Relaxed structures: Pbca PdSe2(001) on P63/mmc MoSe2(0001)

3 cells of PdSe2(001) on 10 of MoSe2(0001), with [010] along [1-100]; the film is strained by −2.9% and −4.5% in the plane and +7.7% along its normal. The learned potential PET-MAD placed the film on the substrate, for up to three pairs of terminations. DFT then relaxed up to 6 Å on each side of the interface, with the rest of the substrate held and the rest of the film rigid, and the same atoms of each slab alone.

The interface (40 Mo, 36 Pd and 152 Se atoms), relaxed in r2SCAN+rVV10:
228
Lattice="0 5.733 0 -16.5498 0 0 0 0 64" pbc="T T F"
Se -14.89 0.955 7.673
Se -11.58 0.955 7.673
Se -8.27 0.955 7.673
Se -4.96 0.955 7.673
Se -1.65 0.955 7.673
Se -16.545 3.822 7.673
Se -13.235 3.822 7.673
Se -9.925 3.822 7.673
Se -6.615 3.822 7.673
Se -3.305 3.822 7.673
Mo -16.547 1.91 9.327
Mo -13.237 1.91 9.327
Mo -9.927 1.91 9.327
Mo -6.617 1.91 9.327
Mo -3.307 1.91 9.327
Mo -14.892 4.777 9.327
Mo -11.582 4.777 9.327
Mo -8.272 4.777 9.327
Mo -4.962 4.777 9.327
Mo -1.652 4.777 9.327
Se -14.892 0.954 10.976
Se -11.582 0.954 10.976
Se -8.273 0.954 10.976
Se -4.963 0.954 10.976
Se -1.653 0.954 10.976
Se -16.547 3.821 10.976
Se -13.237 3.821 10.976
Se -9.928 3.821 10.976
Se -6.617 3.821 10.976
Se -3.308 3.821 10.976
Se -13.24 1.911 14.261
Se -9.93 1.911 14.261
Se -6.62 1.911 14.261
Se -3.31 1.911 14.261
Se 0 1.911 14.261
Se -14.895 4.777 14.261
Se -11.585 4.777 14.261
Se -8.275 4.777 14.261
Se -4.965 4.777 14.261
Se -1.655 4.777 14.261
Mo -14.895 0.956 15.92
Mo -11.585 0.956 15.92
Mo -8.275 0.956 15.92
Mo -4.965 0.956 15.92
Mo -1.655 0.956 15.92
Mo -13.24 3.822 15.92
Mo -9.93 3.822 15.92
Mo -6.62 3.822 15.92
Mo -3.31 3.822 15.92
Mo 0 3.822 15.92
Se -13.24 1.911 17.58
Se -9.93 1.911 17.58
Se -6.62 1.911 17.58
Se -3.31 1.911 17.58
Se 0 1.911 17.58
Se -14.895 4.777 17.58
Se -11.585 4.777 17.58
Se -8.275 4.777 17.58
Se -4.965 4.777 17.58
Se -1.655 4.777 17.58
Se -14.895 0.956 20.824
Se -11.585 0.956 20.824
Se -8.275 0.956 20.824
Se -4.965 0.956 20.824
Se -1.655 0.956 20.824
Se -13.24 3.822 20.824
Se -9.93 3.822 20.824
Se -6.62 3.822 20.824
Se -3.31 3.822 20.824
Se 0 3.822 20.824
Mo -13.24 1.911 22.483
Mo -9.93 1.911 22.483
Mo -6.62 1.911 22.483
Mo -3.31 1.911 22.483
Mo 0 1.911 22.483
Mo -14.895 4.777 22.483
Mo -11.585 4.777 22.483
Mo -8.275 4.777 22.483
Mo -4.965 4.777 22.483
Mo -1.655 4.777 22.483
Se -14.895 0.956 24.143
Se -11.585 0.956 24.143
Se -8.275 0.956 24.143
Se -4.965 0.956 24.143
Se -1.655 0.956 24.143
Se -13.24 3.822 24.143
Se -9.93 3.822 24.143
Se -6.62 3.822 24.143
Se -3.31 3.822 24.143
Se 0 3.822 24.143
Se -13.253 1.907 27.403
Se -9.941 1.915 27.404
Se -6.634 1.914 27.406
Se -3.324 1.913 27.399
Se -0.012 1.92 27.406
Se -14.907 4.781 27.4
Se -11.596 4.776 27.405
Se -8.289 4.783 27.406
Se -4.978 4.776 27.401
Se -1.667 4.786 27.405
Mo -14.909 0.953 29.062
Mo -11.592 0.956 29.061
Mo -8.291 0.96 29.063
Mo -4.975 0.954 29.058
Mo -1.671 0.967 29.061
Mo -13.258 3.82 29.058
Mo -9.941 3.822 29.064
Mo -6.635 3.827 29.062
Mo -3.322 3.82 29.059
Mo -0.008 3.833 29.061
Se -13.252 1.901 30.707
Se -9.941 1.916 30.73
Se -6.628 1.912 30.71
Se -3.33 1.908 30.723
Se -0.012 1.929 30.716
Se -14.903 4.777 30.729
Se -11.604 4.772 30.708
Se -8.291 4.789 30.726
Se -4.972 4.769 30.711
Se -1.668 4.793 30.712
Se -11.24 0.207 33.844
Se -5.746 0.191 33.844
Se -0.22 0.168 33.817
Se -1.853 3.033 33.822
Se -7.392 3.059 33.831
Se -12.893 3.074 33.852
Pd -2.411 0.835 34.643
Pd -5.189 3.713 34.649
Pd -13.444 0.859 34.662
Pd -7.93 0.86 34.675
Pd -16.219 3.707 34.652
Pd -10.702 3.734 34.681
Se -15.654 1.498 35.448
Se -2.983 4.361 35.443
Se -10.133 1.525 35.486
Se -4.608 1.508 35.46
Se -14.024 4.387 35.476
Se -8.493 4.384 35.476
Se -12.896 1.599 37.986
Se -7.378 1.599 37.987
Se -1.863 1.599 37.985
Se -11.262 4.466 37.986
Se -5.744 4.465 37.985
Se -0.229 4.466 37.985
Pd -16.218 0.939 38.801
Pd -10.701 0.939 38.801
Pd -5.184 0.939 38.801
Pd -13.457 3.807 38.798
Pd -7.94 3.807 38.798
Pd -2.424 3.807 38.798
Se -14.013 0.283 39.617
Se -8.496 0.283 39.617
Se -2.98 0.283 39.617
Se -15.662 3.15 39.617
Se -10.145 3.15 39.617
Se -4.629 3.15 39.617
Se -11.255 0.286 42.148
Se -5.738 0.286 42.148
Se -0.222 0.286 42.148
Se -12.9 3.151 42.146
Se -7.384 3.151 42.146
Se -1.867 3.151 42.146
Pd -13.456 0.942 42.969
Pd -7.939 0.942 42.969
Pd -2.423 0.942 42.969
Pd -16.216 3.81 42.966
Pd -10.699 3.81 42.966
Pd -5.183 3.81 42.966
Se -15.662 1.6 43.786
Se -10.145 1.6 43.786
Se -4.628 1.6 43.786
Se -14.011 4.464 43.783
Se -8.495 4.464 43.783
Se -2.978 4.464 43.783
Se -12.904 1.595 46.318
Se -7.387 1.595 46.318
Se -1.87 1.595 46.318
Se -11.254 4.465 46.318
Se -5.738 4.465 46.318
Se -0.221 4.465 46.318
Pd -16.218 0.939 47.139
Pd -10.701 0.939 47.139
Pd -5.184 0.939 47.139
Pd -13.457 3.807 47.136
Pd -7.94 3.807 47.136
Pd -2.424 3.807 47.136
Se -14.013 0.283 47.955
Se -8.496 0.283 47.955
Se -2.98 0.283 47.955
Se -15.662 3.15 47.955
Se -10.145 3.15 47.955
Se -4.629 3.15 47.955
Se -11.255 0.286 50.486
Se -5.738 0.286 50.486
Se -0.222 0.286 50.486
Se -12.9 3.151 50.484
Se -7.384 3.151 50.484
Se -1.867 3.151 50.484
Pd -13.456 0.942 51.307
Pd -7.939 0.942 51.307
Pd -2.423 0.942 51.307
Pd -16.216 3.81 51.304
Pd -10.699 3.81 51.304
Pd -5.183 3.81 51.304
Se -15.659 1.591 52.113
Se -10.142 1.591 52.113
Se -4.625 1.591 52.113
Se -14.014 4.455 52.11
Se -8.498 4.455 52.11
Se -2.981 4.455 52.11
Se -12.896 1.55 54.685
Se -7.379 1.55 54.685
Se -1.862 1.55 54.685
Se -11.258 4.418 54.684
Se -5.741 4.418 54.684
Se -0.225 4.418 54.684
Pd -16.204 0.902 55.475
Pd -10.687 0.902 55.475
Pd -5.17 0.902 55.475
Pd -13.466 3.769 55.475
Pd -7.95 3.769 55.475
Pd -2.433 3.769 55.475
Se -14.011 0.244 56.31
Se -8.494 0.244 56.31
Se -2.978 0.244 56.31
Se -15.659 3.111 56.309
Se -10.143 3.111 56.309
Se -4.626 3.111 56.309

The strained slab of Pbca PdSe2(001) alone (36 Pd and 72 Se atoms), relaxed in r2SCAN+rVV10:
108
Lattice="0 5.733 0 -16.5498 0 0 0 0 35.84" pbc="T T F"
Se -11.265 0.26 6.682
Se -5.747 0.26 6.668
Se -0.231 0.26 6.678
Se -12.899 3.127 6.683
Se -7.384 3.127 6.669
Se -1.866 3.126 6.676
Pd -13.447 0.93 7.533
Pd -7.929 0.929 7.52
Pd -2.414 0.929 7.526
Pd -16.234 3.796 7.529
Pd -10.716 3.796 7.531
Pd -5.201 3.796 7.518
Se -15.662 1.58 8.311
Se -10.139 1.58 8.309
Se -4.629 1.58 8.302
Se -14.022 4.447 8.312
Se -8.499 4.447 8.304
Se -2.99 4.447 8.305
Se -12.899 1.635 10.858
Se -7.382 1.635 10.858
Se -1.866 1.635 10.858
Se -11.263 4.502 10.857
Se -5.747 4.502 10.857
Se -0.23 4.502 10.857
Pd -16.22 0.977 11.676
Pd -10.704 0.977 11.676
Pd -5.187 0.977 11.676
Pd -13.459 3.845 11.673
Pd -7.943 3.845 11.673
Pd -2.426 3.845 11.673
Se -14.015 0.32 12.492
Se -8.499 0.32 12.492
Se -2.982 0.32 12.492
Se -15.664 3.188 12.492
Se -10.148 3.188 12.492
Se -4.631 3.188 12.492
Se -11.257 0.324 15.023
Se -5.741 0.324 15.023
Se -0.224 0.324 15.023
Se -12.903 3.189 15.021
Se -7.386 3.189 15.021
Se -1.87 3.189 15.021
Pd -13.459 0.98 15.844
Pd -7.942 0.98 15.844
Pd -2.425 0.98 15.844
Pd -16.218 3.848 15.841
Pd -10.702 3.848 15.841
Pd -5.185 3.848 15.841
Se -15.664 1.637 16.661
Se -10.147 1.637 16.661
Se -4.631 1.637 16.661
Se -14.014 4.501 16.658
Se -8.497 4.501 16.658
Se -2.98 4.501 16.658
Se -12.906 1.633 19.193
Se -7.39 1.633 19.193
Se -1.873 1.633 19.193
Se -11.257 4.502 19.193
Se -5.74 4.502 19.193
Se -0.224 4.502 19.193
Pd -16.22 0.977 20.014
Pd -10.704 0.977 20.014
Pd -5.187 0.977 20.014
Pd -13.459 3.845 20.011
Pd -7.943 3.845 20.011
Pd -2.426 3.845 20.011
Se -14.015 0.32 20.83
Se -8.499 0.32 20.83
Se -2.982 0.32 20.83
Se -15.664 3.188 20.83
Se -10.148 3.188 20.83
Se -4.631 3.188 20.83
Se -11.257 0.324 23.361
Se -5.741 0.324 23.361
Se -0.224 0.324 23.361
Se -12.903 3.189 23.359
Se -7.386 3.189 23.359
Se -1.87 3.189 23.359
Pd -13.459 0.98 24.182
Pd -7.942 0.98 24.182
Pd -2.425 0.98 24.182
Pd -16.218 3.848 24.179
Pd -10.702 3.848 24.179
Pd -5.185 3.848 24.179
Se -15.661 1.628 24.988
Se -10.144 1.628 24.988
Se -4.628 1.628 24.988
Se -14.017 4.493 24.985
Se -8.5 4.493 24.985
Se -2.983 4.493 24.985
Se -12.898 1.587 27.56
Se -7.381 1.587 27.56
Se -1.865 1.587 27.56
Se -11.26 4.456 27.559
Se -5.744 4.456 27.559
Se -0.227 4.456 27.559
Pd -16.206 0.94 28.35
Pd -10.69 0.94 28.35
Pd -5.173 0.94 28.35
Pd -13.469 3.807 28.35
Pd -7.952 3.807 28.35
Pd -2.436 3.807 28.35
Se -14.014 0.282 29.185
Se -8.497 0.282 29.185
Se -2.98 0.282 29.185
Se -15.662 3.149 29.184
Se -10.145 3.149 29.184
Se -4.629 3.149 29.184
